Relaxed structures from a DFT study of an adatom of O on free-standing monolayer TiS3

They can include metastable forms and reference structures, such as a clean host or a free molecule. Learned potentials proposed many of the starting structures, and made any amorphous part.

A slab (OS144Ti48, charge +1, net moment 3 μB), relaxed in r2SCAN+rVV10:
193
Lattice="20.407 0 0 0 20.027 0 0 0 22" pbc="T T F"
S 3.417 1.513 6.928
S 6.808 1.493 6.949
S 10.199 1.494 6.948
S 13.591 1.513 6.928
S 6.808 3.527 6.946
S 10.2 3.528 6.947
S 6.808 16.491 6.947
S 10.2 16.491 6.947
S 3.417 18.506 6.929
S 6.808 18.525 6.948
S 10.199 18.525 6.948
S 13.591 18.507 6.929
S 0.005 1.485 6.952
S 17.002 1.485 6.951
S 3.41 3.546 6.953
S 13.598 3.545 6.953
S 17.011 3.519 6.964
S 20.403 3.519 6.964
S 3.393 6.499 6.986
S 6.8 6.497 6.979
S 10.207 6.497 6.979
S 13.614 6.499 6.987
S 17.01 6.49 6.998
S 20.403 6.49 6.998
S 3.39 8.531 6.995
S 6.799 8.529 6.978
S 10.208 8.529 6.979
S 13.617 8.531 6.995
S 17.012 8.522 7.005
S 20.402 8.522 7.005
S 3.391 11.489 6.994
S 6.799 11.49 6.979
S 10.208 11.49 6.979
S 13.617 11.489 6.994
S 17.012 11.496 7.005
S 20.402 11.496 7.005
S 3.393 13.521 6.987
S 6.8 13.522 6.979
S 10.208 13.523 6.979
S 13.614 13.521 6.987
S 17.011 13.529 6.998
S 20.404 13.529 6.999
S 3.41 16.474 6.953
S 13.598 16.474 6.953
S 17.01 16.499 6.965
S 20.404 16.5 6.964
S 0.005 18.533 6.953
S 17.002 18.532 6.952
Ti 1.721 2.512 8.438
Ti 5.116 2.514 8.447
Ti 11.892 2.513 8.447
Ti 15.287 2.511 8.438
Ti 1.721 17.507 8.439
Ti 5.116 17.505 8.447
Ti 11.892 17.506 8.447
Ti 15.286 17.507 8.439
Ti 8.504 2.508 8.45
Ti 18.706 2.482 8.457
Ti 1.696 7.504 8.498
Ti 5.1 7.511 8.48
Ti 8.504 7.512 8.475
Ti 11.907 7.511 8.48
Ti 15.311 7.504 8.498
Ti 18.707 7.499 8.504
Ti 1.696 12.515 8.498
Ti 5.1 12.508 8.48
Ti 8.504 12.508 8.475
Ti 11.907 12.508 8.48
Ti 15.311 12.515 8.498
Ti 18.707 12.519 8.504
Ti 8.504 17.511 8.45
Ti 18.706 17.535 8.457
S 1.816 20.024 9.246
S 15.197 20.023 9.246
S 5.122 20.023 9.333
S 8.504 20.023 9.341
S 11.886 20.023 9.332
S 1.698 4.993 9.378
S 5.105 5.007 9.367
S 8.504 5.007 9.364
S 11.902 5.007 9.367
S 15.309 4.993 9.378
S 18.707 4.976 9.388
S 1.694 10.009 9.399
S 5.099 10.01 9.386
S 8.504 10.01 9.38
S 11.908 10.01 9.386
S 15.313 10.009 9.399
S 18.707 10.009 9.404
S 1.699 15.026 9.378
S 5.105 15.012 9.367
S 8.504 15.012 9.364
S 11.902 15.012 9.367
S 15.309 15.026 9.378
S 18.707 15.042 9.389
S 18.706 20.02 9.368
S 0.008 2.465 10.228
S 3.414 2.499 10.215
S 6.806 2.502 10.22
S 10.201 2.502 10.219
S 13.593 2.499 10.215
S 16.998 2.465 10.229
S 6.804 7.508 10.243
S 10.203 7.508 10.243
S 6.804 12.511 10.243
S 10.203 12.511 10.243
S 3.415 17.52 10.215
S 6.807 17.518 10.22
S 10.201 17.518 10.219
S 13.593 17.52 10.215
S 0.009 17.553 10.229
S 16.997 17.553 10.23
S 3.404 7.503 10.253
S 13.604 7.503 10.253
S 17.011 7.489 10.272
S 20.403 7.489 10.272
S 3.404 12.516 10.253
S 13.604 12.516 10.253
S 17.011 12.529 10.272
S 20.403 12.529 10.272
Ti 0.224 20.024 10.936
Ti 16.782 20.024 10.947
Ti 3.408 4.996 11.137
Ti 6.806 5.004 11.132
Ti 10.202 5.003 11.133
Ti 13.6 4.995 11.137
Ti 6.804 10.01 11.148
Ti 10.204 10.01 11.148
Ti 3.408 15.023 11.137
Ti 6.806 15.016 11.133
Ti 10.202 15.016 11.133
Ti 13.6 15.024 11.137
Ti 3.469 20.025 11.109
Ti 6.818 20.024 11.115
Ti 10.19 20.024 11.114
Ti 13.541 20.024 11.108
Ti 0.002 4.964 11.155
Ti 17.004 4.963 11.156
Ti -0.001 10.009 11.168
Ti 3.402 10.009 11.157
Ti 13.605 10.009 11.157
Ti 17.007 10.009 11.168
Ti 0.002 15.054 11.156
Ti 17.005 15.055 11.156
S 18.709 20.002 12.472
S 1.691 1.012 12.582
S 5.114 1.014 12.624
S 8.504 1.013 12.621
S 11.894 1.014 12.622
S 15.311 1.014 12.576
S 18.707 3.86 12.593
S 5.11 3.979 12.629
S 8.504 3.982 12.628
S 11.897 3.979 12.629
S 1.702 6.002 12.635
S 5.104 6.012 12.637
S 8.504 6.016 12.635
S 11.904 6.012 12.638
S 15.304 6.004 12.633
S 8.504 8.993 12.646
S 5.106 11.026 12.65
S 8.504 11.026 12.646
S 1.703 14.015 12.634
S 5.104 14.007 12.638
S 8.504 14.004 12.635
S 11.904 14.007 12.637
S 15.304 14.017 12.635
S 5.11 16.04 12.629
S 8.504 16.037 12.629
S 11.898 16.04 12.63
S 18.707 16.157 12.595
S 1.7 19.006 12.575
S 5.116 19.007 12.622
S 8.504 19.007 12.62
S 11.891 19.006 12.621
S 15.305 19.011 12.58
S 1.715 3.969 12.651
S 15.293 3.971 12.655
S 18.706 5.898 12.706
S 1.705 8.992 12.66
S 5.106 8.993 12.65
S 11.901 8.993 12.65
S 15.302 8.993 12.662
S 18.707 8.99 12.664
S 1.705 11.026 12.661
S 11.901 11.026 12.65
S 15.302 11.027 12.66
S 18.707 11.027 12.665
S 18.707 14.119 12.704
S 1.715 16.048 12.653
S 15.293 16.05 12.653
S 18.739 0.153 14.563
O 17.355 0.14 15.072

A slab (OS144Ti48), relaxed in HSE06:
193
Lattice="20.373 0 0 0 20.0266 0 0 0 22" pbc="T T F"
S -0.002 1.476 7.581
S 3.402 1.483 7.565
S 6.793 1.482 7.569
S 10.185 1.481 7.569
S 13.576 1.483 7.566
S 16.979 1.476 7.581
S 3.398 3.509 7.567
S 6.793 3.507 7.567
S 10.186 3.507 7.567
S 13.58 3.508 7.567
S 16.983 3.501 7.577
S 20.368 3.501 7.577
S 0.001 6.487 7.561
S 3.399 6.49 7.562
S 6.793 6.49 7.565
S 10.185 6.49 7.565
S 13.578 6.489 7.562
S 16.977 6.487 7.561
S 0 8.512 7.56
S 3.399 8.515 7.562
S 6.792 8.515 7.565
S 10.185 8.515 7.565
S 13.579 8.514 7.562
S 16.977 8.512 7.56
S 0 11.498 7.563
S 3.398 11.496 7.568
S 6.791 11.498 7.57
S 10.186 11.498 7.57
S 13.579 11.496 7.568
S 16.977 11.498 7.563
S 0 13.523 7.571
S 3.399 13.522 7.568
S 6.792 13.523 7.573
S 10.186 13.522 7.572
S 13.579 13.521 7.567
S 16.978 13.523 7.57
S 3.388 16.497 7.589
S 6.788 16.5 7.576
S 10.189 16.5 7.576
S 13.589 16.497 7.589
S 16.983 16.505 7.6
S 20.367 16.505 7.6
S 3.39 18.521 7.583
S 6.789 18.525 7.577
S 10.19 18.525 7.577
S 13.589 18.521 7.583
S 16.982 18.529 7.605
S 20.37 18.529 7.605
Ti 1.7 7.501 9.046
Ti 15.277 7.501 9.046
Ti 18.675 7.501 9.047
Ti 1.706 2.499 9.053
Ti 5.097 2.497 9.055
Ti 8.489 2.496 9.055
Ti 11.881 2.497 9.055
Ti 15.273 2.499 9.053
Ti 18.675 2.488 9.073
Ti 5.095 7.503 9.051
Ti 8.489 7.503 9.053
Ti 11.883 7.503 9.051
Ti 1.7 12.506 9.052
Ti 5.094 12.509 9.057
Ti 8.489 12.508 9.058
Ti 11.884 12.508 9.057
Ti 15.278 12.506 9.051
Ti 18.675 12.506 9.055
Ti 1.697 17.508 9.081
Ti 5.092 17.511 9.066
Ti 8.489 17.511 9.061
Ti 11.886 17.511 9.066
Ti 15.281 17.508 9.081
Ti 18.676 17.517 9.095
S 1.701 5.002 9.946
S 5.096 4.999 9.947
S 8.489 4.998 9.948
S 11.882 4.999 9.947
S 15.277 5.002 9.946
S 1.699 10.001 9.943
S 5.095 10.005 9.947
S 8.489 10.004 9.949
S 11.883 10.004 9.947
S 15.278 10.001 9.943
S 18.675 10.004 9.943
S 18.675 4.995 9.951
S 1.697 15.006 9.964
S 5.093 15.01 9.958
S 8.489 15.01 9.956
S 11.885 15.01 9.958
S 15.281 15.006 9.964
S 18.675 15.017 9.968
S 1.721 20.023 9.953
S 5.096 20.017 9.954
S 8.489 20.016 9.951
S 11.882 20.017 9.955
S 15.257 20.023 9.953
S 18.675 20.012 9.996
S 0.018 2.509 10.814
S 3.403 2.499 10.812
S 6.793 2.495 10.812
S 10.185 2.495 10.812
S 13.576 2.499 10.812
S 16.96 2.509 10.814
S 0.003 7.501 10.8
S 3.397 7.502 10.805
S 6.791 7.501 10.808
S 10.186 7.501 10.808
S 13.581 7.502 10.805
S 16.975 7.501 10.8
S 0.006 12.498 10.805
S 3.395 12.505 10.812
S 6.791 12.506 10.814
S 10.186 12.506 10.813
S 13.582 12.505 10.812
S 16.972 12.497 10.804
S 0.006 17.516 10.849
S 3.401 17.514 10.829
S 6.793 17.513 10.819
S 10.185 17.513 10.819
S 13.578 17.514 10.829
S 16.972 17.516 10.849
Ti 0.069 0.041 11.711
Ti 16.91 0.041 11.711
Ti 0.001 5.009 11.706
Ti 3.397 5.004 11.703
Ti 6.792 4.999 11.704
Ti 10.186 4.999 11.704
Ti 13.58 5.004 11.703
Ti 16.976 5.009 11.706
Ti 0 10 11.701
Ti 3.395 10.003 11.702
Ti 6.791 10.004 11.705
Ti 10.187 10.003 11.705
Ti 13.582 10.002 11.702
Ti 16.978 10 11.7
Ti 3.393 15.003 11.717
Ti 6.791 15.007 11.712
Ti 10.187 15.007 11.712
Ti 13.584 15.003 11.717
Ti 16.981 14.99 11.727
Ti 20.369 14.991 11.728
Ti 3.415 20.018 11.718
Ti 6.797 20.012 11.708
Ti 10.182 20.012 11.708
Ti 13.564 20.018 11.719
S 18.675 13.894 13.113
S 18.677 19.099 13.144
S 1.756 1.033 13.205
S 5.119 1.006 13.194
S 8.489 1.003 13.19
S 11.86 1.006 13.194
S 15.223 1.033 13.207
S 18.676 1.1 13.16
S 1.696 4.001 13.195
S 5.091 3.99 13.19
S 8.489 3.987 13.192
S 11.886 3.989 13.19
S 15.282 4 13.195
S 18.675 4.006 13.203
S 1.703 6.025 13.185
S 5.097 6.014 13.19
S 8.489 6.012 13.19
S 11.881 6.014 13.19
S 15.275 6.024 13.186
S 18.676 6.032 13.181
S 1.696 8.994 13.194
S 5.092 8.99 13.189
S 8.489 8.99 13.191
S 11.885 8.99 13.189
S 15.282 8.993 13.193
S 18.675 8.963 13.162
S 1.698 11.019 13.18
S 5.092 11.015 13.19
S 8.489 11.015 13.191
S 11.885 11.015 13.19
S 15.28 11.018 13.18
S 18.675 10.987 13.217
S 1.697 13.994 13.221
S 5.095 13.993 13.201
S 8.489 13.995 13.199
S 11.882 13.993 13.201
S 15.28 13.993 13.22
S 1.705 16.019 13.194
S 5.096 16.017 13.2
S 8.489 16.02 13.197
S 11.882 16.017 13.2
S 15.273 16.018 13.195
S 1.68 19.034 13.223
S 5.092 19.007 13.207
S 8.489 19.004 13.201
S 11.886 19.007 13.207
S 15.3 19.034 13.222
S 18.675 15.904 13.302
O 18.682 18.408 14.44

A slab (OS144Ti48, net moment 2 μB), relaxed in HSE06:
193
Lattice="20.373 0 0 0 20.0266 0 0 0 22" pbc="T T F"
S 3.405 1.518 6.916
S 6.791 1.497 6.936
S 10.181 1.499 6.933
S 13.573 1.518 6.914
S 16.98 1.487 6.948
S 3.409 3.543 6.935
S 6.798 3.522 6.933
S 10.185 3.524 6.933
S 13.579 3.542 6.941
S 20.37 3.51 6.95
S 3.408 16.476 6.936
S 6.798 16.496 6.933
S 10.185 16.494 6.933
S 13.579 16.476 6.941
S 3.405 18.501 6.917
S 6.791 18.522 6.937
S 10.181 18.52 6.933
S 13.574 18.5 6.915
S 16.98 18.531 6.949
S 0.003 1.484 6.952
S 16.992 3.512 6.956
S 3.386 6.503 6.963
S 6.787 6.5 6.957
S 10.189 6.501 6.959
S 13.59 6.502 6.967
S 16.979 6.494 6.978
S 20.366 6.493 6.977
S 3.385 8.528 6.971
S 6.788 8.525 6.958
S 10.191 8.525 6.96
S 13.592 8.526 6.975
S 16.981 8.518 6.983
S 20.366 8.518 6.979
S 3.385 11.491 6.971
S 6.788 11.493 6.958
S 10.191 11.493 6.96
S 13.592 11.492 6.976
S 16.981 11.5 6.983
S 20.365 11.5 6.98
S 3.385 13.515 6.963
S 6.787 13.518 6.958
S 10.189 13.518 6.959
S 13.59 13.516 6.967
S 16.979 13.525 6.978
S 20.366 13.525 6.977
S 16.991 16.506 6.957
S 20.37 16.508 6.95
S 0.003 18.535 6.952
Ti 1.719 2.511 8.414
Ti 5.099 2.51 8.422
Ti 8.485 2.507 8.423
Ti 11.873 2.514 8.419
Ti 15.269 2.514 8.413
Ti 18.689 2.477 8.445
Ti 5.089 7.511 8.446
Ti 8.487 7.511 8.443
Ti 11.886 7.511 8.449
Ti 5.089 12.507 8.446
Ti 8.487 12.507 8.443
Ti 11.886 12.508 8.449
Ti 1.719 17.508 8.415
Ti 5.099 17.508 8.423
Ti 8.484 17.511 8.423
Ti 11.873 17.504 8.419
Ti 15.269 17.504 8.414
Ti 18.689 17.541 8.445
Ti 1.692 7.506 8.461
Ti 15.285 7.505 8.465
Ti 18.675 7.501 8.47
Ti 1.692 12.513 8.462
Ti 15.285 12.514 8.465
Ti 18.675 12.517 8.47
S 1.841 20.022 9.214
S 15.173 20.023 9.22
S 1.694 5.004 9.336
S 5.094 5.011 9.328
S 8.488 5.008 9.327
S 11.883 5.007 9.332
S 15.284 4.993 9.344
S 5.09 10.009 9.346
S 8.488 10.009 9.342
S 11.887 10.009 9.349
S 1.693 15.015 9.337
S 5.094 15.008 9.329
S 8.488 15.01 9.328
S 11.883 15.011 9.333
S 15.284 15.025 9.345
S 5.131 20.023 9.307
S 8.505 20.022 9.308
S 11.877 20.022 9.299
S 18.673 4.979 9.353
S 1.69 10.009 9.357
S 15.286 10.009 9.361
S 18.673 10.009 9.363
S 18.673 15.04 9.354
S 18.686 20.022 9.364
S 0.022 2.483 10.203
S 3.399 2.511 10.179
S 6.79 2.507 10.179
S 10.183 2.503 10.178
S 13.571 2.5 10.175
S 16.971 2.468 10.192
S 3.395 7.506 10.207
S 6.791 7.508 10.199
S 10.185 7.507 10.201
S 13.581 7.502 10.211
S 16.982 7.492 10.228
S 20.367 7.495 10.225
S 3.395 12.513 10.208
S 6.791 12.51 10.2
S 10.185 12.511 10.201
S 13.581 12.516 10.211
S 16.982 12.526 10.228
S 20.367 12.524 10.226
S 0.021 17.537 10.204
S 3.399 17.508 10.179
S 6.79 17.512 10.179
S 10.183 17.515 10.179
S 13.571 17.519 10.175
S 16.971 17.551 10.193
Ti 16.775 20.023 10.895
Ti 0.284 20.024 10.978
Ti 0.005 4.968 11.105
Ti 3.398 4.996 11.087
Ti 6.789 5.001 11.085
Ti 10.181 5.003 11.086
Ti 13.578 4.996 11.092
Ti 16.98 4.971 11.111
Ti -0.001 10.009 11.117
Ti 3.394 10.009 11.106
Ti 6.79 10.009 11.098
Ti 10.184 10.009 11.1
Ti 13.582 10.009 11.11
Ti 16.979 10.009 11.12
Ti 3.397 15.022 11.087
Ti 6.789 15.017 11.085
Ti 10.181 15.016 11.086
Ti 13.578 15.022 11.093
Ti 16.98 15.048 11.112
Ti 0.004 15.051 11.106
Ti 3.386 20.023 11.079
Ti 6.77 20.023 11.066
Ti 10.161 20.022 11.066
Ti 13.52 20.023 11.063
S 18.686 0.003 12.452
S 15.284 1.006 12.507
S 18.677 3.88 12.537
S 18.677 16.138 12.539
S 15.284 19.013 12.507
S 1.749 1.008 12.634
S 5.12 1.007 12.566
S 8.495 1.008 12.555
S 11.876 1.009 12.558
S 1.708 3.975 12.584
S 5.096 3.982 12.569
S 8.486 3.986 12.57
S 11.877 3.983 12.572
S 15.269 3.977 12.597
S 18.676 5.909 12.642
S 1.7 6 12.578
S 5.094 6.008 12.575
S 8.487 6.011 12.574
S 11.882 6.008 12.578
S 15.277 6.001 12.577
S 1.701 8.997 12.598
S 5.095 8.997 12.588
S 8.487 8.997 12.585
S 11.88 8.997 12.59
S 15.276 8.997 12.601
S 18.675 8.995 12.603
S 1.701 11.022 12.598
S 5.095 11.022 12.588
S 8.487 11.022 12.585
S 11.88 11.022 12.59
S 15.276 11.022 12.601
S 18.675 11.023 12.603
S 1.7 14.019 12.578
S 5.094 14.011 12.575
S 8.487 14.008 12.574
S 11.882 14.01 12.578
S 15.277 14.018 12.577
S 18.676 14.11 12.643
S 1.708 16.044 12.585
S 5.096 16.036 12.569
S 8.486 16.033 12.57
S 11.876 16.035 12.572
S 15.268 16.042 12.597
S 1.749 19.011 12.632
S 5.12 19.012 12.566
S 8.495 19.011 12.556
S 11.876 19.009 12.558
S 18.753 0.068 14.532
O 17.391 0.053 15.086

A slab (OS144Ti48, charge -1, net moment 1 μB), relaxed in r2SCAN+rVV10:
193
Lattice="20.407 0 0 0 20.027 0 0 0 22" pbc="T T F"
S 0 1.472 7.548
S 3.409 1.478 7.535
S 6.806 1.476 7.539
S 10.203 1.477 7.539
S 13.6 1.478 7.534
S 17.009 1.472 7.548
S 3.405 3.514 7.537
S 6.805 3.512 7.537
S 10.204 3.512 7.537
S 13.604 3.514 7.536
S 17.012 3.507 7.544
S 20.404 3.507 7.545
S 0.003 6.482 7.531
S 3.407 6.484 7.533
S 6.805 6.485 7.536
S 10.203 6.485 7.536
S 13.602 6.485 7.533
S 17.006 6.482 7.532
S 0.002 8.518 7.53
S 3.406 8.52 7.532
S 6.805 8.52 7.536
S 10.204 8.52 7.536
S 13.604 8.52 7.532
S 17.007 8.518 7.53
S 0.002 11.494 7.534
S 3.405 11.492 7.538
S 6.804 11.493 7.54
S 10.204 11.493 7.54
S 13.603 11.492 7.538
S 17.007 11.494 7.534
S 0.002 13.53 7.54
S 3.406 13.528 7.538
S 6.805 13.528 7.542
S 10.204 13.528 7.542
S 13.603 13.528 7.538
S 17.008 13.53 7.54
S 6.801 16.497 7.545
S 10.207 16.496 7.545
S 6.802 18.532 7.547
S 10.207 18.532 7.547
S 3.396 16.494 7.556
S 13.612 16.494 7.556
S 17.012 16.501 7.567
S 20.403 16.501 7.567
S -0.002 18.536 7.574
S 3.398 18.529 7.553
S 13.612 18.529 7.553
S 17.011 18.536 7.574
Ti 1.709 2.499 9.039
Ti 5.106 2.496 9.042
Ti 8.505 2.496 9.042
Ti 11.903 2.497 9.042
Ti 15.3 2.499 9.038
Ti 1.704 7.502 9.033
Ti 5.105 7.503 9.038
Ti 8.505 7.502 9.04
Ti 11.904 7.503 9.038
Ti 15.305 7.502 9.033
Ti 18.708 7.501 9.034
Ti 1.704 12.507 9.038
Ti 5.104 12.51 9.044
Ti 8.504 12.509 9.044
Ti 11.905 12.51 9.044
Ti 15.305 12.507 9.038
Ti 18.708 12.508 9.041
Ti 8.504 17.513 9.047
Ti 18.708 2.489 9.058
Ti 1.701 17.51 9.066
Ti 5.102 17.514 9.052
Ti 11.907 17.513 9.052
Ti 15.308 17.51 9.066
Ti 18.708 17.519 9.079
S 1.705 5.003 9.931
S 5.106 5 9.932
S 8.505 4.999 9.933
S 11.904 5 9.932
S 15.304 5.003 9.931
S 18.708 4.997 9.935
S 1.704 10.002 9.928
S 5.105 10.005 9.932
S 8.505 10.005 9.934
S 11.904 10.005 9.932
S 15.305 10.002 9.928
S 18.708 10.005 9.928
S 1.702 15.007 9.947
S 5.103 15.011 9.942
S 8.505 15.01 9.94
S 11.906 15.011 9.942
S 15.308 15.007 9.947
S 1.725 20.022 9.938
S 5.105 20.018 9.94
S 8.504 20.017 9.936
S 11.903 20.018 9.94
S 15.284 20.022 9.937
S 18.708 15.017 9.951
S 18.708 20.013 9.977
S 0.018 2.509 10.809
S 3.409 2.499 10.808
S 6.806 2.495 10.809
S 10.204 2.495 10.808
S 13.601 2.499 10.808
S 16.991 2.51 10.808
S 0.004 7.502 10.797
S 3.404 7.503 10.802
S 6.804 7.502 10.805
S 10.205 7.502 10.805
S 13.605 7.503 10.802
S 17.005 7.502 10.797
S 0.007 12.499 10.801
S 3.402 12.506 10.809
S 6.804 12.507 10.81
S 10.205 12.507 10.81
S 13.607 12.506 10.808
S 17.002 12.499 10.801
S 0.007 17.515 10.843
S 3.407 17.514 10.825
S 6.805 17.513 10.815
S 10.204 17.513 10.815
S 13.602 17.515 10.825
S 17.001 17.515 10.843
Ti 0.068 0.038 11.705
Ti 16.94 0.039 11.704
Ti 0.002 5.007 11.701
Ti 3.404 5.003 11.698
Ti 6.804 4.999 11.7
Ti 10.205 4.999 11.699
Ti 13.605 5.004 11.698
Ti 17.007 5.007 11.701
Ti 0.001 10.001 11.695
Ti 3.402 10.003 11.697
Ti 6.804 10.004 11.7
Ti 10.205 10.004 11.7
Ti 13.607 10.003 11.697
Ti 17.008 10.001 11.695
Ti -0.002 14.994 11.72
Ti 3.401 15.005 11.711
Ti 6.804 15.009 11.706
Ti 10.205 15.009 11.706
Ti 13.608 15.006 11.711
Ti 17.011 14.995 11.72
Ti 3.419 20.017 11.714
Ti 6.808 20.013 11.704
Ti 10.201 20.013 11.704
Ti 13.59 20.018 11.714
S 18.708 13.896 13.129
S 1.756 1.036 13.219
S 5.127 1.011 13.207
S 8.504 1.008 13.203
S 11.882 1.011 13.207
S 15.252 1.037 13.219
S 18.708 1.103 13.169
S 1.7 3.994 13.205
S 5.101 3.983 13.202
S 8.505 3.982 13.203
S 11.909 3.983 13.202
S 15.309 3.994 13.205
S 18.708 3.999 13.215
S 1.706 6.028 13.198
S 5.106 6.019 13.202
S 8.504 6.017 13.202
S 11.903 6.019 13.202
S 15.303 6.029 13.198
S 18.708 6.037 13.191
S 1.7 8.989 13.204
S 5.102 8.985 13.201
S 8.505 8.986 13.203
S 11.907 8.985 13.201
S 15.309 8.989 13.204
S 18.708 8.961 13.177
S 1.702 11.024 13.192
S 5.102 11.021 13.202
S 8.504 11.021 13.203
S 11.907 11.021 13.202
S 15.307 11.024 13.192
S 18.708 10.996 13.225
S 1.702 13.992 13.23
S 5.105 13.99 13.211
S 8.505 13.991 13.21
S 11.904 13.99 13.212
S 15.307 13.992 13.229
S 1.708 16.027 13.205
S 5.106 16.025 13.21
S 8.505 16.026 13.208
S 11.903 16.025 13.21
S 15.301 16.027 13.205
S 1.681 19.027 13.235
S 5.102 19.002 13.22
S 8.505 19 13.214
S 11.908 19.002 13.22
S 15.327 19.027 13.234
S 18.705 19.089 13.155
S 18.708 15.918 13.306
O 18.7 18.41 14.47

A slab (OS144Ti48, charge -1, net moment 1 μB), relaxed in r2SCAN+rVV10:
193
Lattice="20.407 0 0 0 20.027 0 0 0 22" pbc="T T F"
S 3.409 1.478 7.537
S 6.806 1.477 7.542
S 10.203 1.477 7.541
S 13.6 1.478 7.537
S 17.009 1.472 7.55
S 3.405 3.514 7.539
S 6.805 3.512 7.54
S 10.204 3.512 7.54
S 13.604 3.514 7.538
S 17.012 3.507 7.546
S 20.405 3.507 7.547
S 0.002 6.482 7.534
S 3.406 6.485 7.535
S 6.805 6.485 7.539
S 10.203 6.485 7.539
S 13.602 6.485 7.535
S 17.006 6.483 7.534
S 0.002 8.518 7.532
S 3.405 8.52 7.534
S 6.805 8.52 7.538
S 10.204 8.52 7.538
S 13.603 8.52 7.534
S 17.007 8.518 7.532
S 0.001 11.494 7.536
S 3.405 11.492 7.541
S 6.804 11.493 7.543
S 10.204 11.493 7.543
S 13.603 11.492 7.541
S 17.007 11.494 7.536
S 0.001 13.53 7.543
S 3.406 13.528 7.54
S 6.805 13.528 7.545
S 10.204 13.528 7.545
S 13.603 13.528 7.54
S 17.007 13.53 7.543
S 6.801 16.497 7.547
S 10.207 16.497 7.547
S 6.802 18.532 7.55
S 10.207 18.532 7.55
S 0 1.472 7.55
S 3.396 16.494 7.559
S 13.612 16.494 7.559
S 17.012 16.502 7.569
S 20.403 16.502 7.57
S 3.398 18.529 7.556
S 13.611 18.529 7.555
S 17.011 18.536 7.576
S 20.405 18.536 7.576
Ti 1.709 2.499 9.041
Ti 5.106 2.497 9.044
Ti 8.505 2.496 9.045
Ti 11.903 2.497 9.044
Ti 15.3 2.499 9.041
Ti 1.704 7.502 9.035
Ti 5.105 7.503 9.04
Ti 8.504 7.503 9.042
Ti 11.904 7.503 9.04
Ti 15.304 7.502 9.035
Ti 18.708 7.501 9.036
Ti 1.704 12.508 9.041
Ti 5.103 12.51 9.046
Ti 8.504 12.509 9.047
Ti 11.905 12.51 9.046
Ti 15.305 12.508 9.041
Ti 18.708 12.508 9.044
Ti 8.504 17.514 9.05
Ti 18.708 2.489 9.06
Ti 1.701 17.51 9.068
Ti 5.102 17.514 9.054
Ti 11.907 17.514 9.054
Ti 15.307 17.51 9.068
Ti 18.708 17.519 9.081
S 1.705 5.003 9.933
S 5.105 5 9.934
S 8.504 4.999 9.935
S 11.903 5 9.934
S 15.304 5.003 9.933
S 18.708 4.997 9.937
S 1.703 10.003 9.931
S 5.104 10.005 9.935
S 8.504 10.005 9.936
S 11.904 10.006 9.935
S 15.305 10.003 9.931
S 18.708 10.005 9.93
S 1.701 15.007 9.949
S 5.103 15.011 9.944
S 8.504 15.011 9.942
S 11.906 15.011 9.944
S 15.307 15.007 9.949
S 1.725 20.022 9.94
S 5.105 20.018 9.942
S 8.504 20.017 9.939
S 11.903 20.018 9.942
S 15.284 20.022 9.939
S 18.708 15.017 9.953
S 18.708 20.013 9.979
S 0.018 2.509 10.811
S 3.409 2.499 10.811
S 6.805 2.495 10.811
S 10.204 2.495 10.811
S 13.601 2.499 10.81
S 16.991 2.51 10.81
S 0.004 7.502 10.799
S 3.403 7.503 10.804
S 6.804 7.502 10.808
S 10.205 7.502 10.808
S 13.605 7.503 10.804
S 17.005 7.502 10.799
S 0.007 12.499 10.803
S 3.402 12.506 10.811
S 6.804 12.507 10.812
S 10.205 12.507 10.812
S 13.606 12.506 10.811
S 17.001 12.499 10.803
S 0.007 17.515 10.845
S 3.407 17.515 10.827
S 6.805 17.513 10.817
S 10.204 17.513 10.817
S 13.602 17.515 10.827
S 17.001 17.515 10.845
Ti 0.068 0.038 11.707
Ti 16.94 0.039 11.706
Ti 0.002 5.007 11.703
Ti 3.404 5.004 11.7
Ti 6.804 4.999 11.702
Ti 10.205 4.999 11.702
Ti 13.605 5.004 11.7
Ti 17.007 5.007 11.703
Ti 0.001 10.001 11.697
Ti 3.402 10.003 11.699
Ti 6.803 10.004 11.702
Ti 10.205 10.004 11.702
Ti 13.606 10.004 11.699
Ti 17.008 10.001 11.697
Ti -0.002 14.995 11.722
Ti 3.401 15.006 11.713
Ti 6.804 15.009 11.708
Ti 10.205 15.009 11.708
Ti 13.608 15.006 11.713
Ti 17.01 14.995 11.722
Ti 3.419 20.017 11.716
Ti 6.808 20.013 11.707
Ti 10.201 20.013 11.707
Ti 13.59 20.018 11.716
S 18.708 13.895 13.13
S 1.756 1.036 13.221
S 5.127 1.011 13.209
S 8.504 1.008 13.206
S 11.882 1.011 13.209
S 15.252 1.037 13.221
S 18.708 1.102 13.173
S 1.7 3.994 13.207
S 5.101 3.984 13.204
S 8.505 3.982 13.206
S 11.909 3.984 13.204
S 15.309 3.994 13.207
S 18.708 3.999 13.217
S 1.706 6.028 13.2
S 5.106 6.019 13.204
S 8.504 6.017 13.204
S 11.903 6.019 13.204
S 15.303 6.029 13.2
S 18.708 6.037 13.193
S 1.7 8.989 13.206
S 5.102 8.986 13.203
S 8.504 8.986 13.205
S 11.907 8.986 13.203
S 15.308 8.989 13.206
S 18.708 8.961 13.179
S 1.702 11.024 13.194
S 5.102 11.021 13.204
S 8.504 11.021 13.205
S 11.906 11.021 13.204
S 15.306 11.024 13.194
S 18.708 10.996 13.227
S 1.701 13.992 13.232
S 5.105 13.99 13.214
S 8.504 13.991 13.212
S 11.904 13.99 13.214
S 15.307 13.992 13.232
S 1.708 16.027 13.207
S 5.106 16.025 13.212
S 8.504 16.027 13.21
S 11.902 16.025 13.212
S 15.3 16.027 13.207
S 1.681 19.027 13.237
S 5.101 19.002 13.223
S 8.505 19 13.216
S 11.908 19.002 13.222
S 15.328 19.028 13.237
S 18.706 19.088 13.154
S 18.708 15.917 13.31
O 18.702 18.406 14.468
